Relaxed structures from a DFT study of the bcc Mo(110) / 12.5 H atoms per nm² / bcc Mo(110) junction

They can include metastable forms and reference structures, such as a clean host or a free molecule. Learned potentials proposed many of the starting structures, and made any amorphous part.

The stack (H7Mo79), relaxed in r2SCAN under constraints:
86
Lattice="7.7178 0 0 2.5726 7.2764 0 0 0 34" pbc="T T F"
Mo 3.859 0 6.5
Mo 1.286 0.91 6.5
Mo 6.431 1.819 6.5
Mo 3.859 2.729 6.5
Mo 1.286 3.638 6.5
Mo 6.431 4.548 6.5
Mo 3.859 5.457 6.5
Mo 9.004 6.367 6.5
Mo 0 0 8.728
Mo 5.145 0.91 8.728
Mo 2.573 1.819 8.728
Mo 7.718 2.729 8.728
Mo 5.145 3.638 8.728
Mo 2.573 4.548 8.728
Mo 7.718 5.457 8.728
Mo 5.145 6.367 8.728
Mo 9.002 3.639 10.948
Mo 3.857 5.456 10.948
Mo 3.858 0 10.957
Mo 1.285 0.908 10.965
Mo 6.434 1.818 10.959
Mo 3.858 2.729 10.954
Mo 6.431 4.549 10.967
Mo 9.005 6.367 10.958
Mo 5.151 0.915 13.18
Mo 2.557 1.831 13.171
Mo 7.713 2.719 13.209
Mo 5.144 3.645 13.182
Mo 2.571 4.548 13.183
Mo 7.724 5.447 13.183
Mo 5.154 6.378 13.205
Mo 2.575 7.269 13.188
Mo 3.83 0.038 15.332
Mo 1.276 0.903 15.437
Mo 6.455 1.82 15.418
Mo 3.848 2.747 15.378
Mo 1.301 3.633 15.427
Mo 6.442 4.515 15.409
Mo 3.849 5.447 15.422
Mo 9.018 6.351 15.417
H 6.524 5.996 16.588
H 6.011 0.315 16.745
H 4.481 1.844 16.891
Mo 2.561 1.771 17.659
Mo 7.772 2.742 17.697
Mo 5.195 3.621 17.674
Mo 2.554 4.581 17.671
Mo 5.079 6.332 17.721
Mo 2.594 7.25 17.706
Mo 7.783 5.366 17.76
H 3.808 0.393 18.103
H 6.083 1.967 18.084
H 3.556 3.151 18.323
H 5.549 0.336 18.984
Mo 1.295 0.883 19.958
Mo 6.456 1.792 19.971
Mo 1.302 3.596 19.982
Mo 6.447 4.522 19.964
Mo 3.879 5.433 19.976
Mo 9.04 6.311 19.981
Mo 6.446 7.236 19.974
Mo 3.877 2.697 20.057
Mo 5.164 0.875 22.22
Mo 2.584 1.783 22.217
Mo 7.734 2.693 22.197
Mo 5.168 3.611 22.218
Mo 2.591 4.512 22.203
Mo 7.739 5.421 22.205
Mo 5.165 6.337 22.196
Mo 2.593 7.242 22.205
Mo 1.305 0.875 24.435
Mo 6.451 1.785 24.435
Mo 3.878 2.694 24.435
Mo 1.305 3.604 24.435
Mo 6.451 4.513 24.435
Mo 3.878 5.423 24.435
Mo 9.023 6.332 24.435
Mo 6.451 7.242 24.435
Mo 5.164 0.875 26.663
Mo 2.592 1.785 26.663
Mo 7.737 2.694 26.663
Mo 5.164 3.604 26.663
Mo 2.592 4.513 26.663
Mo 7.737 5.423 26.663
Mo 5.164 6.332 26.663
Mo 2.592 7.242 26.663

The stack (H7Mo80), relaxed in r2SCAN under constraints:
87
Lattice="7.7178 0 0 2.5726 7.2764 0 0 0 34" pbc="T T F"
Mo 3.859 0 6.5
Mo 1.286 0.91 6.5
Mo 6.431 1.819 6.5
Mo 3.859 2.729 6.5
Mo 1.286 3.638 6.5
Mo 6.431 4.548 6.5
Mo 3.859 5.457 6.5
Mo 9.004 6.367 6.5
Mo 0 0 8.728
Mo 5.145 0.91 8.728
Mo 2.573 1.819 8.728
Mo 7.718 2.729 8.728
Mo 5.145 3.638 8.728
Mo 2.573 4.548 8.728
Mo 7.718 5.457 8.728
Mo 5.145 6.367 8.728
Mo 3.86 0 10.959
Mo 1.288 0.913 10.958
Mo 6.434 1.819 10.959
Mo 3.859 2.729 10.958
Mo 1.287 3.635 10.958
Mo 6.431 4.548 10.958
Mo 3.858 5.456 10.958
Mo 9.006 6.369 10.958
Mo 0.004 0.004 13.184
Mo 5.14 0.916 13.185
Mo 2.573 1.827 13.193
Mo 7.717 2.728 13.193
Mo 5.149 3.634 13.186
Mo 2.568 4.54 13.182
Mo 7.723 5.45 13.182
Mo 5.138 6.372 13.175
Mo 3.846 0.004 15.361
Mo 1.284 0.956 15.43
Mo 6.441 1.813 15.401
Mo 3.845 2.766 15.431
Mo 1.306 3.588 15.45
Mo 6.441 4.558 15.372
Mo 3.844 5.444 15.361
Mo 9.01 6.357 15.363
H 6.416 0.422 16.66
H 3.904 1.355 16.652
H 6.48 3.203 16.652
H 9.027 5.027 16.667
H 6.489 5.936 16.663
H 3.901 6.845 16.661
H 4.254 4.904 17.113
Mo 2.554 1.818 17.871
Mo 7.78 2.669 17.892
Mo 5.17 3.543 17.942
Mo 2.593 4.471 17.897
Mo 5.179 6.359 17.949
Mo 2.579 7.262 17.927
Mo 5.148 0.864 17.953
Mo 7.729 5.393 17.959
Mo 1.303 0.867 20.134
Mo 6.455 1.771 20.142
Mo 3.868 2.684 20.137
Mo 1.305 3.591 20.138
Mo 6.446 4.498 20.139
Mo 3.872 5.416 20.145
Mo 9.023 6.316 20.139
Mo 6.443 7.241 20.147
Mo 5.161 0.865 22.367
Mo 2.586 1.775 22.368
Mo 7.735 2.685 22.366
Mo 5.16 3.59 22.367
Mo 2.587 4.501 22.367
Mo 7.733 5.412 22.368
Mo 5.161 6.321 22.367
Mo 2.589 7.232 22.366
Mo 1.302 0.865 24.596
Mo 6.447 1.775 24.596
Mo 3.874 2.684 24.596
Mo 1.302 3.594 24.596
Mo 6.447 4.503 24.596
Mo 3.874 5.413 24.596
Mo 9.02 6.323 24.596
Mo 6.447 7.232 24.596
Mo 5.161 0.865 26.824
Mo 2.588 1.775 26.824
Mo 7.733 2.684 26.824
Mo 5.161 3.594 26.824
Mo 2.588 4.503 26.824
Mo 7.733 5.413 26.824
Mo 5.161 6.323 26.824
Mo 2.588 7.232 26.824

One of the parted halves (H3Mo47), relaxed in r2SCAN with the first 16 atoms held:
50
Lattice="7.7178 0 0 2.5726 7.2764 0 0 0 34" pbc="T T F"
Mo 3.859 0 6.5
Mo 1.286 0.91 6.5
Mo 6.431 1.819 6.5
Mo 3.859 2.729 6.5
Mo 1.286 3.638 6.5
Mo 6.431 4.548 6.5
Mo 3.859 5.457 6.5
Mo 9.004 6.367 6.5
Mo 0 0 8.728
Mo 5.145 0.91 8.728
Mo 2.573 1.819 8.728
Mo 7.718 2.729 8.728
Mo 5.145 3.638 8.728
Mo 2.573 4.548 8.728
Mo 7.718 5.457 8.728
Mo 5.145 6.367 8.728
Mo 1.285 0.907 10.947
Mo 6.429 1.819 10.952
Mo 3.861 2.728 10.96
Mo 9.003 3.638 10.96
Mo 6.429 4.545 10.959
Mo 3.862 5.454 10.954
Mo 9.006 6.368 10.951
Mo 6.432 7.274 10.962
Mo 5.15 0.902 13.19
Mo 2.582 1.824 13.189
Mo 7.725 2.723 13.184
Mo 5.146 3.634 13.184
Mo 2.568 4.549 13.185
Mo 7.705 5.452 13.196
Mo 5.141 6.37 13.188
Mo 10.288 7.273 13.178
Mo 3.86 0.002 15.412
Mo 1.275 0.903 15.421
Mo 6.414 1.854 15.42
Mo 3.858 2.727 15.431
Mo 1.286 3.634 15.398
Mo 6.429 4.548 15.435
Mo 3.875 5.42 15.414
Mo 9.014 6.363 15.424
Mo 2.511 1.806 17.505
Mo 7.74 2.725 17.546
Mo 2.517 4.535 17.546
Mo 7.78 5.442 17.532
Mo 2.587 7.26 17.542
Mo 5.082 0.863 17.555
Mo 5.18 6.447 17.572
H 6.732 1.349 18.577
H 3.544 5.91 18.601
H 6.788 6.595 18.724

One of the parted halves (H4Mo32), relaxed in r2SCAN with the first 16 atoms held:
36
Lattice="7.7178 0 0 2.5726 7.2764 0 0 0 34" pbc="T T F"
Mo 1.291 0.889 24.413
Mo 6.436 1.799 24.413
Mo 3.864 2.709 24.413
Mo 1.291 3.618 24.413
Mo 6.436 4.528 24.413
Mo 3.864 5.437 24.413
Mo 9.009 6.347 24.413
Mo 6.436 7.256 24.413
Mo 5.15 0.889 26.641
Mo 2.577 1.799 26.641
Mo 7.723 2.709 26.641
Mo 5.15 3.618 26.641
Mo 2.577 4.528 26.641
Mo 7.723 5.437 26.641
Mo 5.15 6.347 26.641
Mo 2.577 7.256 26.641
H 7.352 0.513 18.934
H 2.176 2.357 18.905
H 5.505 3.097 18.933
H 5.537 5.817 18.934
Mo 1.3 0.913 19.988
Mo 6.414 1.803 20.032
Mo 3.854 2.664 20.007
Mo 9.005 3.662 20.031
Mo 6.455 4.505 19.999
Mo 3.851 5.472 20.027
Mo 9.033 6.334 20.018
Mo 6.437 7.239 20.028
Mo 5.159 0.895 22.184
Mo 2.579 1.797 22.19
Mo 7.727 2.706 22.174
Mo 5.155 3.624 22.18
Mo 2.569 4.527 22.178
Mo 7.718 5.439 22.193
Mo 5.151 6.348 22.175
Mo 2.575 7.244 22.185

One of the parted halves (H4Mo47), relaxed in r2SCAN with the first 16 atoms held:
51
Lattice="7.7178 0 0 2.5726 7.2764 0 0 0 34" pbc="T T F"
Mo 3.859 0 6.5
Mo 1.286 0.91 6.5
Mo 6.431 1.819 6.5
Mo 3.859 2.729 6.5
Mo 1.286 3.638 6.5
Mo 6.431 4.548 6.5
Mo 3.859 5.457 6.5
Mo 9.004 6.367 6.5
Mo 0 0 8.728
Mo 5.145 0.91 8.728
Mo 2.573 1.819 8.728
Mo 7.718 2.729 8.728
Mo 5.145 3.638 8.728
Mo 2.573 4.548 8.728
Mo 7.718 5.457 8.728
Mo 5.145 6.367 8.728
Mo 1.287 0.91 10.947
Mo 9.008 6.369 10.948
Mo 6.432 1.82 10.953
Mo 3.864 2.733 10.957
Mo 1.285 3.638 10.96
Mo 6.431 4.549 10.96
Mo 3.86 5.455 10.955
Mo 6.43 7.275 10.963
Mo 5.147 0.908 13.18
Mo 2.577 1.828 13.192
Mo 7.724 2.727 13.186
Mo 5.144 3.632 13.183
Mo 2.572 4.554 13.185
Mo 7.705 5.45 13.193
Mo 5.146 6.37 13.19
Mo 10.284 7.274 13.184
Mo 1.281 0.907 15.418
Mo 6.403 1.851 15.42
Mo 3.856 2.725 15.43
Mo 9.001 3.646 15.413
Mo 3.887 5.432 15.417
Mo 9.03 6.379 15.399
Mo 6.435 7.272 15.41
Mo 6.439 4.556 15.45
Mo 5.132 0.921 17.515
Mo 2.55 1.761 17.524
Mo 2.57 7.224 17.537
Mo 7.771 2.698 17.578
Mo 2.478 4.556 17.562
Mo 7.719 5.46 17.554
Mo 5.197 6.432 17.579
H 6.763 1.341 18.596
H 3.544 5.904 18.598
H 1.764 3.077 18.707
H 6.323 5.541 18.819

One of the parted halves (H3Mo32), relaxed in r2SCAN with the first 16 atoms held:
35
Lattice="7.7178 0 0 2.5726 7.2764 0 0 0 34" pbc="T T F"
Mo 1.291 0.889 24.413
Mo 6.436 1.799 24.413
Mo 3.864 2.709 24.413
Mo 1.291 3.618 24.413
Mo 6.436 4.528 24.413
Mo 3.864 5.437 24.413
Mo 9.009 6.347 24.413
Mo 6.436 7.256 24.413
Mo 5.15 0.889 26.641
Mo 2.577 1.799 26.641
Mo 7.723 2.709 26.641
Mo 5.15 3.618 26.641
Mo 2.577 4.528 26.641
Mo 7.723 5.437 26.641
Mo 5.15 6.347 26.641
Mo 2.577 7.256 26.641
H 5.545 0.334 18.927
H 8.113 2.154 18.931
H 4.756 4.172 18.941
Mo 3.861 0.028 20.025
Mo 1.331 0.867 20.036
Mo 6.429 1.799 19.99
Mo 3.869 2.718 20.024
Mo 8.959 3.633 20.024
Mo 6.431 4.53 20.024
Mo 3.836 5.472 20.038
Mo 9.021 6.302 20.033
Mo 5.141 0.891 22.179
Mo 2.571 1.793 22.183
Mo 7.724 2.717 22.18
Mo 5.15 3.62 22.174
Mo 2.582 4.53 22.187
Mo 7.732 5.442 22.183
Mo 5.144 6.343 22.186
Mo 2.575 7.261 22.176

One of the parted halves (H3Mo48), relaxed in r2SCAN with the first 16 atoms held:
51
Lattice="7.7178 0 0 2.5726 7.2764 0 0 0 34" pbc="T T F"
Mo 3.859 0 6.5
Mo 1.286 0.91 6.5
Mo 6.431 1.819 6.5
Mo 3.859 2.729 6.5
Mo 1.286 3.638 6.5
Mo 6.431 4.548 6.5
Mo 3.859 5.457 6.5
Mo 9.004 6.367 6.5
Mo 0 0 8.728
Mo 5.145 0.91 8.728
Mo 2.573 1.819 8.728
Mo 7.718 2.729 8.728
Mo 5.145 3.638 8.728
Mo 2.573 4.548 8.728
Mo 7.718 5.457 8.728
Mo 5.145 6.367 8.728
Mo 1.287 0.911 10.956
Mo 6.431 1.818 10.955
Mo 3.861 2.728 10.956
Mo 9.003 3.639 10.955
Mo 6.432 4.548 10.955
Mo 3.856 5.457 10.955
Mo 9.005 6.368 10.957
Mo 6.431 7.274 10.955
Mo 5.143 0.911 13.189
Mo 2.572 1.819 13.185
Mo 7.716 2.726 13.188
Mo 5.147 3.64 13.185
Mo 2.572 4.546 13.188
Mo 7.719 5.456 13.191
Mo 5.146 6.367 13.187
Mo 2.574 7.275 13.19
Mo 3.862 0.005 15.422
Mo 1.28 0.907 15.425
Mo 6.424 1.817 15.422
Mo 3.859 2.729 15.434
Mo 1.285 3.629 15.428
Mo 6.437 4.553 15.425
Mo 3.867 5.454 15.429
Mo 9.01 6.361 15.433
Mo 7.708 0.048 17.564
Mo 5.172 0.872 17.564
Mo 2.579 1.817 17.575
Mo 7.762 2.716 17.576
Mo 5.144 3.629 17.577
Mo 2.576 4.546 17.608
Mo 7.675 5.481 17.564
Mo 5.146 6.322 17.575
H 4.248 2.186 18.648
H 8.616 4.188 18.666
H 3.464 6.003 18.665

One of the parted halves (H4Mo31), relaxed in r2SCAN with the first 16 atoms held:
35
Lattice="7.7178 0 0 2.5726 7.2764 0 0 0 34" pbc="T T F"
Mo 1.291 0.889 24.413
Mo 6.436 1.799 24.413
Mo 3.864 2.709 24.413
Mo 1.291 3.618 24.413
Mo 6.436 4.528 24.413
Mo 3.864 5.437 24.413
Mo 9.009 6.347 24.413
Mo 6.436 7.256 24.413
Mo 5.15 0.889 26.641
Mo 2.577 1.799 26.641
Mo 7.723 2.709 26.641
Mo 5.15 3.618 26.641
Mo 2.577 4.528 26.641
Mo 7.723 5.437 26.641
Mo 5.15 6.347 26.641
Mo 2.577 7.256 26.641
H 7.275 3.271 18.91
H 4.77 6.953 18.904
H 5.472 0.437 18.977
H 2.243 4.999 18.998
Mo 6.526 1.806 20.028
Mo 1.315 3.592 20.032
Mo 3.884 5.415 20.025
Mo 6.403 7.176 20.023
Mo 1.233 0.858 20.077
Mo 6.483 4.576 20.079
Mo 8.977 6.392 20.059
Mo 5.129 0.918 22.196
Mo 2.573 1.791 22.162
Mo 7.725 2.706 22.201
Mo 5.159 3.623 22.161
Mo 2.6 4.494 22.176
Mo 7.738 5.443 22.186
Mo 5.15 6.343 22.201
Mo 2.569 7.243 22.186

One of the parted halves (H3Mo47), relaxed in r2SCAN with the first 16 atoms held:
50
Lattice="7.7178 0 0 2.5726 7.2764 0 0 0 34" pbc="T T F"
Mo 3.859 0 6.5
Mo 1.286 0.91 6.5
Mo 6.431 1.819 6.5
Mo 3.859 2.729 6.5
Mo 1.286 3.638 6.5
Mo 6.431 4.548 6.5
Mo 3.859 5.457 6.5
Mo 9.004 6.367 6.5
Mo 0 0 8.728
Mo 5.145 0.91 8.728
Mo 2.573 1.819 8.728
Mo 7.718 2.729 8.728
Mo 5.145 3.638 8.728
Mo 2.573 4.548 8.728
Mo 7.718 5.457 8.728
Mo 5.145 6.367 8.728
Mo 1.285 0.908 10.947
Mo 6.429 1.82 10.952
Mo 3.861 2.729 10.961
Mo 9.003 3.639 10.96
Mo 6.428 4.546 10.959
Mo 3.861 5.454 10.954
Mo 9.006 6.369 10.951
Mo 6.432 7.275 10.962
Mo 5.149 0.904 13.189
Mo 2.582 1.826 13.188
Mo 7.724 2.725 13.184
Mo 5.146 3.635 13.184
Mo 2.567 4.551 13.185
Mo 7.704 5.453 13.197
Mo 5.141 6.372 13.188
Mo 10.288 7.275 13.178
Mo 3.859 0.004 15.412
Mo 1.275 0.905 15.42
Mo 6.413 1.855 15.421
Mo 3.858 2.73 15.431
Mo 1.285 3.636 15.397
Mo 6.428 4.549 15.435
Mo 3.874 5.423 15.415
Mo 9.014 6.365 15.423
Mo 2.51 1.807 17.504
Mo 7.739 2.728 17.546
Mo 2.517 4.538 17.546
Mo 7.779 5.444 17.531
Mo 2.584 7.264 17.543
Mo 5.081 0.864 17.556
Mo 5.177 6.45 17.573
H 6.73 1.353 18.579
H 3.542 5.911 18.6
H 6.789 6.602 18.722

One of the parted halves (H4Mo32), relaxed in r2SCAN with the first 16 atoms held:
36
Lattice="7.7178 0 0 2.5726 7.2764 0 0 0 34" pbc="T T F"
Mo 1.291 0.889 24.413
Mo 6.436 1.799 24.413
Mo 3.864 2.709 24.413
Mo 1.291 3.618 24.413
Mo 6.436 4.528 24.413
Mo 3.864 5.437 24.413
Mo 9.009 6.347 24.413
Mo 6.436 7.256 24.413
Mo 5.15 0.889 26.641
Mo 2.577 1.799 26.641
Mo 7.723 2.709 26.641
Mo 5.15 3.618 26.641
Mo 2.577 4.528 26.641
Mo 7.723 5.437 26.641
Mo 5.15 6.347 26.641
Mo 2.577 7.256 26.641
H 2.959 1.273 18.931
H 5.544 3.057 18.904
H 2.203 5.064 18.936
H 7.341 5.941 18.93
Mo 1.284 0.913 20.019
Mo 6.476 1.785 20.03
Mo 3.882 2.704 19.986
Mo 1.323 3.598 20.025
Mo 6.383 4.533 20.002
Mo 3.853 5.444 20.031
Mo 8.992 6.369 20
Mo 6.437 7.235 20.03
Mo 5.149 0.895 22.173
Mo 2.564 1.801 22.185
Mo 7.718 2.702 22.178
Mo 5.149 3.62 22.192
Mo 2.578 4.528 22.175
Mo 7.731 5.439 22.18
Mo 5.159 6.352 22.183
Mo 2.577 7.253 22.191

One of the parted halves (H4Mo47), relaxed in r2SCAN with the first 16 atoms held:
51
Lattice="7.7178 0 0 2.5726 7.2764 0 0 0 34" pbc="T T F"
Mo 3.859 0 6.5
Mo 1.286 0.91 6.5
Mo 6.431 1.819 6.5
Mo 3.859 2.729 6.5
Mo 1.286 3.638 6.5
Mo 6.431 4.548 6.5
Mo 3.859 5.457 6.5
Mo 9.004 6.367 6.5
Mo 0 0 8.728
Mo 5.145 0.91 8.728
Mo 2.573 1.819 8.728
Mo 7.718 2.729 8.728
Mo 5.145 3.638 8.728
Mo 2.573 4.548 8.728
Mo 7.718 5.457 8.728
Mo 5.145 6.367 8.728
Mo 1.286 0.912 10.943
Mo 9.005 6.368 10.946
Mo 3.858 0 10.966
Mo 6.431 1.82 10.955
Mo 3.863 2.73 10.956
Mo 9.003 3.639 10.963
Mo 6.428 4.548 10.956
Mo 3.858 5.458 10.955
Mo 7.716 0 13.19
Mo 5.146 0.913 13.184
Mo 2.582 1.825 13.195
Mo 7.719 2.73 13.182
Mo 5.143 3.642 13.186
Mo 2.57 4.55 13.181
Mo 7.71 5.452 13.199
Mo 5.141 6.369 13.182
Mo 3.864 0.008 15.443
Mo 1.256 0.913 15.386
Mo 6.403 1.846 15.42
Mo 3.847 2.725 15.439
Mo 9.002 3.636 15.435
Mo 6.447 4.561 15.437
Mo 3.895 5.431 15.422
Mo 9.033 6.369 15.396
Mo 7.701 0.032 17.522
Mo 5.129 0.876 17.524
Mo 5.173 6.366 17.534
Mo 2.56 1.812 17.55
Mo 7.779 2.646 17.551
Mo 2.549 4.595 17.573
Mo 7.722 5.477 17.583
H 3.519 5.969 18.611
H 4.039 1.913 18.708
H 8.615 4.135 18.657
H 6.221 5.297 18.692

One of the parted halves (H3Mo32), relaxed in r2SCAN with the first 16 atoms held:
35
Lattice="7.7178 0 0 2.5726 7.2764 0 0 0 34" pbc="T T F"
Mo 1.291 0.889 24.413
Mo 6.436 1.799 24.413
Mo 3.864 2.709 24.413
Mo 1.291 3.618 24.413
Mo 6.436 4.528 24.413
Mo 3.864 5.437 24.413
Mo 9.009 6.347 24.413
Mo 6.436 7.256 24.413
Mo 5.15 0.889 26.641
Mo 2.577 1.799 26.641
Mo 7.723 2.709 26.641
Mo 5.15 3.618 26.641
Mo 2.577 4.528 26.641
Mo 7.723 5.437 26.641
Mo 5.15 6.347 26.641
Mo 2.577 7.256 26.641
H 8.113 4.885 18.922
H 2.926 6.744 18.95
H 5.517 3.12 18.952
Mo 3.852 -0.001 20.047
Mo 1.263 0.919 20.019
Mo 6.431 1.802 20.038
Mo 3.842 2.741 20.022
Mo 1.317 3.583 20.032
Mo 6.425 4.58 19.995
Mo 3.865 5.446 20.037
Mo 8.958 6.369 19.994
Mo 5.151 0.896 22.176
Mo 2.575 1.802 22.196
Mo 7.725 2.711 22.175
Mo 5.145 3.618 22.183
Mo 2.574 4.526 22.175
Mo 7.715 5.448 22.185
Mo 5.145 6.35 22.176
Mo 2.579 7.261 22.183

One of the parted halves (H2Mo47), relaxed in r2SCAN with the first 16 atoms held:
49
Lattice="7.7178 0 0 2.5726 7.2764 0 0 0 34" pbc="T T F"
Mo 3.859 0 6.5
Mo 1.286 0.91 6.5
Mo 6.431 1.819 6.5
Mo 3.859 2.729 6.5
Mo 1.286 3.638 6.5
Mo 6.431 4.548 6.5
Mo 3.859 5.457 6.5
Mo 9.004 6.367 6.5
Mo 0 0 8.728
Mo 5.145 0.91 8.728
Mo 2.573 1.819 8.728
Mo 7.718 2.729 8.728
Mo 5.145 3.638 8.728
Mo 2.573 4.548 8.728
Mo 7.718 5.457 8.728
Mo 5.145 6.367 8.728
Mo 6.43 1.823 10.95
Mo 9.006 6.368 10.947
Mo 3.859 0 10.964
Mo 1.285 0.908 10.95
Mo 3.86 2.73 10.959
Mo 1.288 3.638 10.963
Mo 6.431 4.546 10.96
Mo 3.861 5.454 10.953
Mo 0.002 0 13.176
Mo 5.147 0.904 13.183
Mo 2.58 1.83 13.197
Mo 7.721 2.724 13.188
Mo 5.145 3.637 13.189
Mo 2.57 4.554 13.188
Mo 7.708 5.45 13.192
Mo 5.143 6.37 13.183
Mo 3.867 0.003 15.415
Mo 1.287 0.897 15.414
Mo 6.406 1.848 15.42
Mo 3.856 2.73 15.438
Mo 8.997 3.634 15.435
Mo 6.428 4.557 15.431
Mo 3.881 5.432 15.418
Mo 9.009 6.375 15.416
Mo 7.714 0.006 17.533
Mo 5.165 0.886 17.515
Mo 2.546 1.753 17.533
Mo 7.75 2.725 17.511
Mo 7.745 5.537 17.507
Mo 5.152 6.404 17.547
Mo 2.503 4.543 17.565
H 3.507 5.936 18.606
H 1.796 3.094 18.699

One of the parted halves (H5Mo32), relaxed in r2SCAN with the first 16 atoms held:
37
Lattice="7.7178 0 0 2.5726 7.2764 0 0 0 34" pbc="T T F"
Mo 1.291 0.889 24.413
Mo 6.436 1.799 24.413
Mo 3.864 2.709 24.413
Mo 1.291 3.618 24.413
Mo 6.436 4.528 24.413
Mo 3.864 5.437 24.413
Mo 9.009 6.347 24.413
Mo 6.436 7.256 24.413
Mo 5.15 0.889 26.641
Mo 2.577 1.799 26.641
Mo 7.723 2.709 26.641
Mo 5.15 3.618 26.641
Mo 2.577 4.528 26.641
Mo 7.723 5.437 26.641
Mo 5.15 6.347 26.641
Mo 2.577 7.256 26.641
H 5.513 0.381 18.911
H 2.925 1.304 18.931
H 5.503 3.125 18.927
H 8.093 4.906 18.932
H 2.953 6.73 18.933
Mo 3.846 0.001 20.012
Mo 1.259 0.927 19.999
Mo 6.426 1.825 20.009
Mo 3.806 2.784 19.999
Mo 1.281 3.62 20.042
Mo 6.404 4.565 19.997
Mo 3.868 5.45 20.043
Mo 8.979 6.381 19.976
Mo 5.148 0.894 22.169
Mo 2.569 1.805 22.189
Mo 7.72 2.716 22.177
Mo 5.146 3.628 22.189
Mo 2.578 4.529 22.181
Mo 7.72 5.445 22.184
Mo 5.145 6.353 22.177
Mo 2.569 7.262 22.184
